Relaxed structures from a DFT study of Sc in place of Al paired with a vacancy of N at the 180° domain wall on (11-20) in wurtzite AlN

They can include metastable forms and reference structures, such as a clean host or a free molecule. Learned potentials proposed many of the starting structures, and made any amorphous part.

The defect with the wall at one place (Al119N119Sc, charge +1), relaxed in r2SCAN+rVV10:
239
Lattice="9.9454 0 0 0 10.7515 0 -0.0003 2.6871 23.3518" pbc="T T T"
N 2.794 2.967 0.82
Al 4.709 2.98 0.828
N 7.764 2.969 0.821
Al 9.679 2.98 0.832
N 0.307 4.742 0.818
Al 2.223 4.73 0.826
N 5.279 4.743 0.817
Al 7.194 4.731 0.826
N 2.794 8.343 0.818
N 7.766 8.344 0.818
Al 4.709 8.355 0.826
Al 9.68 8.355 0.827
N 0.308 10.117 0.821
Al 2.223 10.105 0.827
N 5.279 10.118 0.818
Al 7.194 10.107 0.827
N 2.805 0.276 2.349
Al 4.695 0.273 2.345
N 7.777 0.276 2.349
Al 9.668 0.273 2.346
Al 2.209 2.06 2.346
N 5.291 2.058 2.35
Al 7.181 2.061 2.347
Al 4.695 5.65 2.345
Al 9.668 5.65 2.344
N 2.805 5.651 2.348
N 7.777 5.652 2.348
N 0.319 7.434 2.349
Al 2.209 7.436 2.345
N 5.291 7.434 2.348
Al 7.181 7.437 2.345
N 0.319 2.058 2.351
N 2.801 2.958 3.898
Al 4.697 2.96 3.897
N 7.773 2.959 3.898
Al 9.67 2.96 3.897
Al 2.211 4.749 3.894
Al 7.184 4.75 3.895
N 0.314 4.751 3.894
N 5.287 4.751 3.896
N 2.801 8.334 3.897
Al 4.697 8.336 3.896
N 7.773 8.335 3.897
Al 9.67 8.336 3.896
N 0.314 10.127 3.897
Al 2.211 10.125 3.896
N 5.287 10.127 3.898
Al 7.184 10.126 3.897
N 0.318 2.057 5.445
Al 2.208 2.059 5.447
N 5.291 2.058 5.447
Al 7.181 2.061 5.448
Al 4.695 5.65 5.445
Al 9.667 5.649 5.442
N 2.806 5.652 5.443
N 7.777 5.652 5.445
N 0.318 7.434 5.445
Al 2.209 7.436 5.447
N 5.291 7.434 5.446
Al 7.181 7.437 5.447
N 2.805 11.026 5.446
Al 4.695 11.025 5.448
N 7.777 11.027 5.447
Al 9.667 11.025 5.447
N 2.794 2.965 6.977
Al 4.708 2.978 6.967
N 7.764 2.969 6.978
Al 9.68 2.979 6.964
N 0.31 4.74 6.965
Al 2.225 4.728 6.961
N 5.278 4.742 6.975
Al 7.192 4.731 6.964
N 2.793 8.342 6.976
N 7.764 8.344 6.976
Al 4.708 8.356 6.966
Al 9.679 8.356 6.964
N 0.307 10.117 6.975
Al 2.222 10.105 6.966
N 5.279 10.118 6.978
Al 7.194 10.107 6.967
Al 2.895 2.039 8.604
Al 7.868 2.041 8.604
N 4.81 2.054 8.609
N 9.782 2.051 8.601
Al 0.41 5.669 8.585
N 2.325 5.655 8.601
Al 5.378 5.668 8.601
N 7.291 5.658 8.605
Al 2.896 7.418 8.604
N 4.809 7.431 8.608
Al 7.866 7.419 8.603
N 9.781 7.429 8.603
Al 0.408 11.04 8.602
N 2.323 11.029 8.607
Al 5.38 11.042 8.607
N 7.295 11.031 8.609
Al 0.424 2.959 10.115
N 2.314 2.962 10.137
Al 5.396 2.96 10.126
N 7.288 2.964 10.141
Al 2.911 4.745 10.115
N 4.801 4.747 10.136
Al 7.886 4.745 10.11
N 9.772 4.745 10.104
Al 0.425 8.336 10.118
N 2.314 8.335 10.139
Al 5.396 8.338 10.124
N 7.287 8.336 10.14
Al 2.912 10.121 10.124
N 4.801 10.121 10.139
Al 7.882 10.122 10.125
N 9.772 10.116 10.132
Al 0.424 5.643 11.633
N 9.778 2.046 11.666
Al 2.911 2.056 11.677
N 4.807 2.062 11.688
Al 7.885 2.052 11.674
N 2.323 5.643 11.684
Al 5.397 5.656 11.665
N 7.287 5.654 11.684
Al 2.906 7.44 11.682
N 4.803 7.439 11.691
Al 7.889 7.443 11.678
N 9.785 7.439 11.69
Al 0.427 11.02 11.667
N 2.323 11.019 11.686
Al 5.392 11.021 11.682
N 7.289 11.018 11.688
N 9.74 4.679 13.116
Al 0.425 2.916 13.211
Al 5.398 2.934 13.238
N 7.288 2.946 13.249
N 2.324 2.953 13.24
Al 2.929 4.729 13.204
N 4.841 4.737 13.221
Al 7.88 4.712 13.173
N 2.324 8.338 13.243
Al 5.398 8.347 13.222
N 7.288 8.332 13.234
Al 0.425 8.377 13.217
Al 2.911 10.136 13.238
N 4.808 10.13 13.244
Al 7.886 10.139 13.236
N 9.78 10.154 13.23
Al 2.908 2.059 14.798
N 4.806 2.062 14.798
Al 7.891 2.055 14.798
N 9.787 2.07 14.798
Sc 0.411 5.644 14.798
N 2.506 5.644 14.798
Al 5.158 5.646 14.798
Al 2.929 7.481 14.798
N 4.841 7.466 14.798
Al 7.88 7.511 14.798
N 9.741 7.585 14.798
Al 0.425 11.023 14.798
N 2.322 11.021 14.798
Al 5.396 11.019 14.798
N 7.297 11.018 14.798
N 7.289 2.946 16.347
Al 0.426 2.916 16.385
Al 5.398 2.934 16.357
N 2.325 2.953 16.357
Al 2.93 4.729 16.392
N 4.842 4.737 16.375
Al 7.881 4.712 16.422
N 2.324 8.338 16.353
Al 5.399 8.347 16.373
N 7.289 8.332 16.363
Al 0.426 8.377 16.378
Al 2.912 10.136 16.358
N 4.809 10.13 16.353
Al 7.887 10.138 16.36
N 9.781 10.155 16.366
N 9.741 4.679 16.48
N 4.808 2.061 17.908
N 2.324 5.644 17.911
Al 5.397 5.655 17.933
N 7.288 5.655 17.912
Al 2.907 7.441 17.916
N 4.804 7.439 17.905
Al 7.889 7.443 17.92
N 9.786 7.438 17.906
Al 0.427 11.019 17.931
N 2.324 11.02 17.91
Al 5.393 11.02 17.916
N 7.289 11.019 17.907
Al 2.911 12.808 17.922
Al 7.885 12.804 17.924
N 9.778 12.796 17.93
Al 0.425 5.643 17.964
Al 0.422 2.957 19.477
N 2.32 2.958 19.461
Al 5.395 2.958 19.466
N 7.293 2.959 19.457
Al 2.91 4.747 19.476
Al 7.885 4.747 19.481
N 9.778 4.75 19.494
N 4.806 4.751 19.463
Al 0.424 8.334 19.473
N 2.32 8.331 19.46
Al 5.394 8.335 19.467
N 7.292 8.331 19.459
Al 2.91 10.123 19.467
N 4.806 10.125 19.459
Al 7.881 10.124 19.467
N 9.778 10.12 19.466
Al 5.395 5.649 21.026
Al 0.426 5.65 21.042
N 2.315 5.651 21.014
N 7.284 5.651 21.012
Al 2.911 7.436 21.022
N 4.8 7.434 21.008
Al 7.883 7.436 21.023
N 9.772 7.433 21.013
Al 0.423 11.023 21.024
N 2.314 11.025 21.008
Al 5.396 11.024 21.02
N 7.286 11.026 21.008
Al 2.91 12.809 21.022
N 4.8 12.81 21.008
Al 7.883 12.81 21.023
N 9.772 12.807 21.015
Al 0.408 2.977 22.544
N 2.323 2.966 22.541
Al 5.381 2.978 22.54
N 7.295 2.967 22.539
Al 2.896 4.728 22.544
N 4.81 4.741 22.542
Al 7.867 4.729 22.545
N 2.323 8.343 22.54
N 7.295 8.344 22.54
Al 0.408 8.356 22.543
Al 5.38 8.355 22.54
Al 2.895 10.105 22.54
N 4.809 10.118 22.539
Al 7.867 10.106 22.54
N 9.781 10.117 22.542
N 9.781 4.739 22.552

The defect with the wall at one place (Al119N119Sc, charge +1), relaxed in r2SCAN+rVV10:
239
Lattice="9.9454 0 0 0 10.7515 0 -0.0003 2.6871 23.3518" pbc="T T T"
N 2.806 2.967 0.816
Al 4.72 2.979 0.816
N 7.779 2.965 0.818
Al 9.694 2.977 0.811
N 0.319 4.74 0.81
Al 2.234 4.729 0.813
N 5.293 4.743 0.819
Al 7.207 4.728 0.814
N 2.809 8.344 0.812
N 7.778 8.344 0.817
Al 4.722 8.356 0.812
Al 9.694 8.357 0.796
N 0.319 10.118 0.811
Al 2.235 10.107 0.812
N 5.293 10.118 0.817
Al 7.206 10.107 0.814
N 2.814 0.273 2.346
Al 4.703 0.275 2.333
Al 9.679 0.273 2.328
N 0.329 2.054 2.341
Al 2.22 2.059 2.334
N 5.301 2.058 2.349
Al 7.189 2.059 2.334
Al 4.703 5.648 2.336
Al 9.68 5.647 2.325
N 2.813 5.651 2.347
N 0.327 7.434 2.317
Al 2.218 7.435 2.325
Al 7.189 7.431 2.326
N 7.788 0.272 2.351
N 7.788 5.65 2.351
N 5.303 7.435 2.351
Al 9.687 8.331 3.85
N 2.812 2.956 3.895
Al 4.707 2.957 3.893
N 7.779 2.955 3.9
Al 9.678 2.956 3.878
N 0.321 4.735 3.877
Al 2.219 4.744 3.887
Al 7.19 4.744 3.886
N 5.298 4.752 3.901
N 2.81 8.337 3.887
Al 4.696 8.343 3.88
N 7.781 8.334 3.912
N 0.317 10.126 3.897
Al 2.218 10.128 3.89
N 5.296 10.127 3.898
Al 7.188 10.129 3.889
N 0.35 7.376 5.34
N 0.319 2.086 5.439
Al 2.218 2.071 5.443
Al 7.189 2.07 5.448
N 2.809 5.633 5.45
Al 4.695 5.626 5.449
Al 9.687 5.611 5.422
Al 2.233 7.421 5.418
Al 7.133 7.408 5.397
N 2.809 11.028 5.442
Al 4.695 11.029 5.433
Al 9.686 11.058 5.429
N 5.296 2.06 5.453
N 7.78 5.655 5.46
N 5.267 7.44 5.457
N 7.779 11.008 5.458
N 2.803 2.955 7.004
Al 4.7 2.953 7.004
N 7.781 2.956 7.004
Al 9.681 2.959 7.004
Al 2.216 4.746 7.004
N 5.294 4.747 7.004
Al 7.187 4.743 7.004
N 0.315 4.756 7.004
N 2.752 8.332 7.004
Al 4.664 8.333 7.004
Sc 9.681 8.332 7.004
N 5.266 10.12 7.005
Al 2.233 10.16 7.004
Al 7.132 10.18 7.004
N 0.348 10.253 7.004
N 7.779 5.655 8.549
N 0.318 2.086 8.57
Al 2.217 2.071 8.565
N 5.295 2.06 8.556
Al 7.188 2.07 8.56
N 2.808 5.633 8.559
Al 4.695 5.626 8.559
Al 9.686 5.611 8.586
Al 2.233 7.421 8.59
N 5.266 7.44 8.552
Al 7.132 7.408 8.611
N 2.808 11.027 8.566
Al 4.695 11.029 8.576
N 7.779 11.007 8.551
Al 9.686 11.058 8.579
N 0.349 7.375 8.668
N 2.811 2.957 10.114
Al 4.706 2.956 10.118
N 7.779 2.955 10.108
Al 9.678 2.955 10.133
N 0.32 4.734 10.131
Al 2.218 4.744 10.124
Al 7.19 4.744 10.125
N 5.297 4.751 10.108
N 2.809 8.337 10.121
Al 4.695 8.342 10.131
N 7.78 8.334 10.096
N 0.316 10.125 10.111
Al 2.218 10.129 10.121
N 5.295 10.126 10.11
Al 7.188 10.129 10.122
Al 9.687 8.33 10.16
N 0.323 2.057 11.67
Al 2.221 2.061 11.67
N 5.296 2.062 11.662
Al 7.191 2.06 11.67
N 2.808 5.646 11.664
Al 4.704 5.646 11.668
N 7.782 5.646 11.66
Al 9.682 5.644 11.679
N 0.321 7.438 11.694
Al 2.219 7.436 11.679
N 5.297 7.439 11.661
Al 7.191 7.433 11.677
N 2.808 11.02 11.665
Al 4.704 11.024 11.671
N 7.782 11.019 11.66
Al 9.68 11.022 11.676
N 2.815 2.962 13.213
Al 4.705 2.961 13.224
N 7.788 2.961 13.211
Al 9.678 2.959 13.228
N 0.329 4.744 13.219
Al 2.219 4.746 13.226
N 5.301 4.747 13.21
Al 7.191 4.746 13.225
N 2.816 8.338 13.217
Al 4.705 8.337 13.227
N 7.786 8.339 13.211
Al 9.677 8.338 13.242
N 0.328 10.121 13.217
Al 2.219 10.123 13.227
N 5.301 10.122 13.212
Al 7.19 10.125 13.225
Al 2.234 2.042 14.745
Al 7.206 2.042 14.744
N 0.319 2.054 14.747
N 5.292 2.054 14.743
N 2.806 5.655 14.745
Al 4.72 5.666 14.744
N 7.778 5.654 14.743
Al 9.694 5.666 14.748
Al 2.234 7.417 14.749
N 5.293 7.429 14.744
Al 7.206 7.416 14.746
N 2.806 11.031 14.745
Al 4.72 11.043 14.744
N 7.778 11.03 14.743
Al 9.693 11.044 14.747
N 0.318 7.428 14.755
Al 0.421 2.979 16.384
N 2.336 2.967 16.375
Al 5.393 2.979 16.383
N 7.308 2.966 16.374
Al 2.907 4.73 16.384
N 4.823 4.742 16.375
Al 7.879 4.729 16.384
N 9.793 4.741 16.377
N 2.337 8.344 16.378
N 7.308 8.342 16.375
Al 0.422 8.356 16.389
Al 5.393 8.355 16.383
Al 2.908 10.106 16.384
N 4.823 10.118 16.374
Al 7.879 10.106 16.383
N 9.794 10.118 16.376
Al 2.92 2.061 17.903
Al 7.893 2.06 17.903
Al 0.434 5.649 17.904
Al 5.406 5.649 17.903
N 2.324 5.651 17.907
N 7.297 5.651 17.906
Al 2.921 7.436 17.904
N 4.811 7.434 17.907
Al 7.893 7.436 17.904
N 9.783 7.434 17.909
Al 0.434 11.025 17.902
N 2.324 11.027 17.906
Al 5.406 11.025 17.903
N 7.297 11.027 17.906
N 4.811 12.81 17.906
N 9.783 12.81 17.907
Al 0.431 2.96 19.454
N 2.328 2.958 19.456
Al 5.404 2.96 19.455
N 7.301 2.958 19.456
Al 2.917 4.749 19.455
Al 7.89 4.749 19.455
N 4.815 4.751 19.456
N 9.787 4.751 19.456
Al 0.431 8.335 19.456
N 2.329 8.334 19.457
Al 5.404 8.335 19.456
N 7.301 8.334 19.457
Al 2.918 10.125 19.454
N 4.815 10.127 19.456
Al 7.89 10.125 19.454
N 9.787 10.127 19.454
Al 0.434 5.649 21.006
Al 5.406 5.649 21.007
N 2.324 5.651 21.006
N 7.297 5.65 21.006
Al 2.92 7.436 21.007
N 4.811 7.434 21.006
Al 7.893 7.435 21.007
N 9.783 7.433 21.005
Al 0.434 11.025 21.003
N 2.325 11.027 21.005
Al 5.406 11.025 21.006
N 7.296 11.027 21.005
Al 2.921 12.812 21.006
N 4.811 12.81 21.006
Al 7.893 12.812 21.006
N 9.783 12.81 21.004
Al 0.422 2.98 22.524
N 2.337 2.967 22.536
Al 5.393 2.979 22.527
N 7.309 2.966 22.538
Al 2.908 4.73 22.527
N 4.823 4.742 22.538
Al 7.879 4.729 22.527
N 9.794 4.741 22.535
N 2.337 8.344 22.537
N 7.308 8.341 22.538
Al 0.421 8.354 22.524
Al 5.393 8.353 22.528
Al 2.909 10.106 22.525
N 4.825 10.117 22.537
Al 7.877 10.104 22.524
N 9.791 10.116 22.527

The defect with the wall at one place (Al119N119Sc, charge +1), relaxed in r2SCAN+rVV10:
239
Lattice="9.9454 0 0 0 10.7515 0 -0.0003 2.6871 23.3518" pbc="T T T"
N 2.796 2.967 0.815
Al 4.71 2.979 0.819
N 7.768 2.967 0.816
Al 9.683 2.979 0.819
N 0.309 4.741 0.816
Al 2.224 4.729 0.819
N 5.282 4.741 0.816
Al 7.196 4.73 0.82
N 2.796 8.343 0.816
N 7.768 8.343 0.817
Al 4.71 8.354 0.82
Al 9.682 8.354 0.82
N 0.309 10.116 0.812
Al 2.224 10.105 0.817
N 5.282 10.117 0.815
Al 7.196 10.105 0.818
N 2.807 0.275 2.343
Al 4.697 0.273 2.337
N 7.779 0.276 2.345
Al 9.669 0.273 2.332
N 0.32 2.057 2.344
Al 2.211 2.059 2.337
N 5.293 2.057 2.346
Al 7.183 2.06 2.338
Al 4.697 5.648 2.339
Al 9.669 5.648 2.338
N 2.807 5.65 2.346
N 7.779 5.651 2.347
N 0.321 7.432 2.345
Al 2.211 7.434 2.338
N 5.293 7.433 2.347
Al 7.183 7.435 2.339
N 2.802 2.957 3.894
Al 4.699 2.96 3.89
N 7.774 2.958 3.896
Al 9.671 2.96 3.887
N 0.315 4.75 3.893
Al 2.212 4.748 3.889
Al 7.185 4.749 3.891
N 5.289 4.75 3.896
N 2.802 8.332 3.895
Al 4.699 8.334 3.89
N 7.775 8.333 3.897
Al 9.672 8.334 3.887
N 0.316 10.124 3.884
Al 2.213 10.123 3.884
N 5.289 10.125 3.893
Al 7.185 10.124 3.886
N 0.319 2.055 5.44
Al 2.209 2.058 5.438
N 5.292 2.058 5.446
Al 7.182 2.061 5.441
N 2.807 5.649 5.443
Al 4.696 5.647 5.442
N 7.778 5.65 5.448
Al 9.669 5.646 5.44
N 0.319 7.431 5.44
Al 2.209 7.432 5.44
N 5.293 7.433 5.445
Al 7.183 7.435 5.442
N 2.809 11.026 5.437
Al 4.696 11.025 5.435
N 7.777 11.027 5.442
Al 9.668 11.024 5.424
N 0.317 10.114 6.943
Al 2.23 10.099 6.948
N 2.79 2.96 6.975
Al 4.703 2.977 6.962
N 7.767 2.965 6.977
Al 9.683 2.977 6.956
N 0.312 4.735 6.968
Al 2.226 4.726 6.959
N 5.276 4.739 6.977
Al 7.191 4.728 6.964
N 2.796 8.337 6.974
N 7.765 8.346 6.979
Al 4.71 8.351 6.962
Al 9.682 8.353 6.955
N 5.277 10.118 6.973
Al 7.189 10.104 6.952
Al 2.889 2.044 8.605
Al 7.874 2.049 8.603
N 4.803 2.056 8.611
N 9.787 2.054 8.609
N 2.328 5.648 8.603
N 7.289 5.649 8.609
Al 0.414 5.66 8.59
Al 5.376 5.663 8.605
Al 2.898 7.409 8.599
N 4.811 7.428 8.606
Al 7.871 7.404 8.595
N 9.781 7.408 8.584
Al 0.409 11.04 8.553
N 2.325 11.025 8.6
N 7.282 11.044 8.605
Al 5.378 11.052 8.589
N 9.731 10.049 10.005
Al 0.424 3.002 10.113
N 2.315 2.964 10.143
Al 5.397 2.973 10.117
N 7.281 2.961 10.134
Al 2.911 4.756 10.133
N 4.8 4.75 10.143
Al 7.885 4.759 10.131
N 9.773 4.773 10.13
Al 0.426 8.292 10.102
N 2.317 8.331 10.137
Al 5.397 8.312 10.133
N 7.281 8.323 10.146
Al 2.928 10.102 10.097
N 4.831 10.109 10.12
Al 7.882 10.078 10.053
Al 2.926 2.102 11.697
N 4.838 2.089 11.695
Al 7.875 2.133 11.698
N 9.737 2.207 11.695
Al 0.422 5.648 11.696
N 2.319 5.644 11.694
Al 5.394 5.643 11.697
N 7.294 5.642 11.695
Al 2.905 7.434 11.696
N 4.803 7.438 11.694
Al 7.888 7.43 11.696
N 9.784 7.447 11.693
Sc 0.406 11.018 11.691
N 2.5 11.019 11.694
Al 5.161 11.021 11.696
N 2.321 2.962 13.25
N 4.806 4.754 13.25
N 7.287 8.323 13.243
Al 0.423 3 13.274
Al 5.395 2.97 13.27
N 7.286 2.957 13.261
Al 2.909 4.76 13.255
Al 7.884 4.763 13.257
N 9.778 4.778 13.263
Al 0.423 8.292 13.281
N 2.322 8.329 13.253
Al 5.396 8.309 13.254
Al 2.927 10.105 13.287
N 4.838 10.113 13.271
Al 7.877 10.09 13.317
N 9.738 10.055 13.375
Al 2.905 2.065 14.812
N 4.802 2.062 14.802
Al 7.887 2.067 14.816
N 9.784 2.062 14.803
Al 0.426 5.643 14.827
N 2.322 5.643 14.807
Al 5.391 5.644 14.813
N 7.287 5.643 14.805
Al 2.91 7.432 14.818
N 4.806 7.437 14.805
Al 7.883 7.428 14.82
N 9.777 7.42 14.826
N 2.322 11.019 14.807
Al 5.395 11.03 14.829
N 7.286 11.03 14.809
Al 0.423 11.019 14.859
Al 0.422 2.957 16.371
N 2.318 2.956 16.356
Al 5.393 2.959 16.365
N 7.291 2.956 16.355
Al 2.908 4.748 16.365
N 4.805 4.748 16.356
Al 7.879 4.748 16.365
N 9.776 4.743 16.362
Al 0.421 8.332 16.374
N 2.319 8.334 16.357
Al 5.393 8.333 16.364
N 7.292 8.335 16.353
Al 2.908 10.123 16.374
N 4.805 10.125 16.359
Al 7.883 10.123 16.378
N 9.777 10.124 16.389
Al 2.907 2.062 17.916
N 4.804 2.061 17.907
Al 7.879 2.062 17.917
N 9.776 2.06 17.911
Al 0.42 5.644 17.918
N 2.317 5.645 17.907
Al 5.392 5.645 17.914
N 7.29 5.646 17.906
Al 2.906 7.436 17.916
N 4.804 7.437 17.906
Al 7.879 7.436 17.916
N 9.776 7.434 17.913
Al 0.422 11.023 17.935
N 2.319 11.023 17.912
Al 5.391 11.022 17.919
N 7.288 11.023 17.91
Al 0.42 2.96 19.465
N 2.317 2.958 19.459
Al 5.393 2.959 19.462
N 7.289 2.958 19.459
Al 2.906 4.749 19.462
N 4.803 4.75 19.458
Al 7.879 4.749 19.462
N 9.776 4.749 19.461
Al 0.42 8.333 19.466
N 2.317 8.333 19.459
Al 5.393 8.334 19.462
N 7.29 8.334 19.458
Al 2.907 10.124 19.466
N 4.803 10.124 19.461
Al 7.879 10.124 19.466
N 9.775 10.124 19.47
Al 0.423 5.648 21.017
N 2.313 5.65 21.007
Al 5.396 5.648 21.015
N 7.285 5.65 21.007
Al 2.909 7.434 21.016
N 4.799 7.433 21.007
Al 7.882 7.434 21.016
N 9.771 7.432 21.01
Al 0.423 11.024 21.022
N 2.313 11.026 21.009
Al 5.395 11.024 21.017
N 7.285 11.026 21.009
Al 2.91 12.81 21.015
N 4.799 12.809 21.006
Al 7.882 12.811 21.016
N 9.772 12.809 21.008
Al 0.409 2.979 22.533
N 2.324 2.967 22.537
Al 5.382 2.978 22.533
N 7.296 2.967 22.537
Al 2.896 4.729 22.533
N 4.811 4.741 22.537
Al 7.868 4.729 22.534
N 9.782 4.74 22.538
N 2.324 8.342 22.538
N 7.296 8.342 22.538
Al 0.409 8.353 22.535
Al 5.382 8.353 22.534
Al 2.896 10.104 22.535
N 4.811 10.116 22.538
Al 7.868 10.105 22.535
N 9.782 10.115 22.541

The defect with the wall at one place (Al119N119Sc, charge +1), relaxed in r2SCAN+rVV10:
239
Lattice="9.9454 0 0 0 10.7515 0 -0.0003 2.6871 23.3518" pbc="T T T"
N 2.795 2.967 0.815
Al 4.709 2.979 0.819
N 7.767 2.968 0.814
Al 9.682 2.979 0.819
N 0.309 4.741 0.816
Al 2.223 4.729 0.82
N 5.281 4.741 0.815
Al 7.196 4.73 0.819
N 2.795 8.343 0.816
N 7.767 8.344 0.816
Al 4.71 8.354 0.82
Al 9.682 8.355 0.821
N 0.309 10.117 0.813
Al 2.223 10.105 0.818
N 5.281 10.117 0.813
Al 7.195 10.106 0.818
N 2.806 0.275 2.344
Al 4.695 0.274 2.334
N 7.778 0.276 2.343
Al 9.668 0.274 2.333
N 0.319 2.058 2.345
Al 2.209 2.06 2.337
N 5.292 2.058 2.345
Al 7.181 2.061 2.336
Al 4.695 5.649 2.337
Al 9.668 5.649 2.337
N 2.806 5.651 2.346
N 7.778 5.652 2.345
N 0.319 7.433 2.345
Al 2.209 7.435 2.337
N 5.292 7.434 2.346
Al 7.182 7.436 2.338
N 2.801 2.958 3.894
Al 4.698 2.96 3.89
N 7.774 2.96 3.892
Al 9.671 2.96 3.889
Al 2.212 4.75 3.892
N 0.315 4.75 3.893
N 5.287 4.751 3.894
Al 7.185 4.751 3.89
N 2.801 8.334 3.894
Al 4.699 8.334 3.891
N 7.774 8.336 3.894
Al 9.671 8.334 3.889
N 0.315 10.125 3.885
Al 2.212 10.124 3.888
N 5.287 10.126 3.89
Al 7.184 10.126 3.885
N 0.312 2.062 5.444
Al 2.209 2.061 5.435
N 5.286 2.063 5.445
Al 7.183 2.064 5.432
N 2.8 5.645 5.447
Al 4.697 5.648 5.436
N 7.774 5.648 5.445
Al 9.672 5.646 5.434
N 0.313 7.438 5.444
Al 2.21 7.436 5.435
N 5.289 7.438 5.446
Al 7.186 7.438 5.436
N 2.799 11.023 5.444
Al 4.694 11.024 5.427
N 7.773 11.024 5.44
Al 9.671 11.024 5.421
N 2.799 2.958 6.997
Al 4.687 2.966 6.986
N 7.778 2.965 6.991
Al 9.669 2.96 6.989
N 0.318 4.741 6.99
Al 2.207 4.745 6.993
N 5.289 4.747 6.993
Al 7.179 4.75 6.988
N 2.804 8.338 6.992
Al 4.692 8.335 6.988
N 7.777 8.342 6.999
Al 9.67 8.337 6.989
N 0.318 10.125 6.974
Al 2.21 10.123 6.988
N 5.287 10.121 6.982
Al 7.17 10.121 6.972
N 0.304 2.05 8.534
Al 2.226 2.035 8.519
N 5.27 2.066 8.524
Al 7.18 2.058 8.501
N 2.795 5.648 8.526
Al 4.707 5.664 8.513
N 7.761 5.655 8.523
Al 9.679 5.667 8.501
N 0.319 7.416 8.508
Al 2.23 7.41 8.506
N 5.275 7.43 8.525
Al 7.187 7.413 8.508
N 2.808 11.022 8.528
N 7.732 11.045 8.512
Al 9.654 11.044 8.469
Al 4.723 11.051 8.492
N 9.722 10.038 10.043
Al 0.412 3.022 10.141
Al 5.379 2.995 10.146
N 7.287 2.973 10.148
N 9.785 4.774 10.149
Al 0.409 8.31 10.139
Al 2.937 10.084 10.138
N 4.872 10.115 10.136
Al 7.838 10.072 10.097
N 2.328 2.966 10.162
Al 2.895 4.739 10.162
Al 7.872 4.745 10.158
N 4.81 4.751 10.163
N 2.331 8.337 10.158
Al 5.38 8.327 10.164
N 7.283 8.324 10.174
Al 2.937 2.089 11.691
N 4.842 2.079 11.696
Al 7.871 2.14 11.688
N 9.724 2.203 11.696
Al 0.425 5.648 11.695
N 2.314 5.647 11.698
Al 5.396 5.645 11.694
N 7.29 5.644 11.699
Al 2.906 7.431 11.693
N 4.797 7.433 11.699
Al 7.891 7.426 11.694
N 9.78 7.439 11.701
Sc 0.408 11.022 11.685
N 2.483 11.019 11.694
Al 5.253 11.025 11.691
N 2.324 2.957 13.245
N 4.806 4.754 13.25
N 7.286 8.315 13.247
Al 0.424 2.997 13.274
Al 5.394 2.97 13.272
N 7.285 2.953 13.26
Al 2.909 4.756 13.256
Al 7.885 4.759 13.259
N 9.779 4.775 13.263
Al 0.427 8.292 13.284
N 2.325 8.33 13.254
Al 5.395 8.309 13.257
Al 2.937 10.108 13.279
N 4.85 10.117 13.262
Al 7.881 10.073 13.34
N 9.736 10.055 13.373
Al 2.906 2.063 14.81
N 4.803 2.061 14.803
Al 7.889 2.065 14.816
N 9.785 2.059 14.802
Al 0.427 5.64 14.827
N 2.323 5.642 14.806
Al 5.391 5.642 14.813
N 7.288 5.639 14.806
Al 2.91 7.431 14.817
N 4.806 7.436 14.806
Al 7.885 7.423 14.823
N 9.778 7.419 14.826
N 2.326 11.016 14.804
Al 5.395 11.029 14.828
N 7.286 11.029 14.813
Al 0.427 11.017 14.857
Al 0.423 2.956 16.371
N 2.319 2.954 16.355
Al 5.393 2.958 16.366
N 7.292 2.954 16.355
Al 2.909 4.746 16.365
N 4.805 4.747 16.356
Al 7.88 4.746 16.366
N 9.777 4.742 16.363
Al 0.422 8.33 16.375
N 2.32 8.332 16.357
Al 5.394 8.331 16.365
N 7.293 8.334 16.354
Al 2.909 10.121 16.372
N 4.806 10.124 16.358
Al 7.885 10.121 16.383
N 9.779 10.123 16.388
Al 2.908 2.061 17.916
N 4.805 2.06 17.907
Al 7.88 2.061 17.917
Al 0.42 5.642 17.919
N 2.318 5.644 17.907
Al 5.393 5.644 17.914
N 7.29 5.645 17.907
Al 2.907 7.435 17.916
N 4.805 7.436 17.907
Al 7.88 7.434 17.918
N 9.776 7.433 17.914
Al 0.424 11.022 17.934
N 2.32 11.021 17.911
Al 5.391 11.021 17.919
N 7.288 11.022 17.912
N 9.777 12.81 17.911
Al 0.42 2.958 19.465
N 2.317 2.957 19.458
Al 5.393 2.958 19.462
N 7.29 2.957 19.459
Al 2.907 4.748 19.462
N 4.804 4.749 19.458
Al 7.879 4.748 19.463
N 9.776 4.748 19.461
Al 0.42 8.332 19.467
N 2.317 8.332 19.459
Al 5.393 8.333 19.462
N 7.29 8.333 19.459
Al 2.908 10.122 19.466
N 4.804 10.123 19.461
Al 7.879 10.123 19.468
N 9.776 10.123 19.47
Al 0.423 5.647 21.017
N 2.313 5.649 21.007
Al 5.395 5.648 21.015
N 7.285 5.65 21.006
Al 2.909 7.433 21.016
N 4.799 7.432 21.007
Al 7.882 7.434 21.016
N 9.771 7.431 21.01
Al 0.423 11.024 21.022
N 2.313 11.025 21.009
Al 5.395 11.024 21.017
N 7.285 11.026 21.009
Al 2.909 12.81 21.015
N 4.799 12.808 21.006
Al 7.882 12.81 21.016
N 9.772 12.808 21.008
Al 0.409 2.978 22.533
N 2.324 2.966 22.537
Al 5.381 2.978 22.532
N 7.296 2.967 22.536
Al 2.895 4.729 22.534
N 4.81 4.74 22.537
Al 7.868 4.729 22.533
N 9.782 4.74 22.538
N 2.324 8.341 22.538
N 7.296 8.342 22.537
Al 0.409 8.353 22.535
Al 5.381 8.353 22.534
Al 2.896 10.104 22.535
N 4.81 10.116 22.538
Al 7.868 10.104 22.535
N 9.782 10.115 22.541
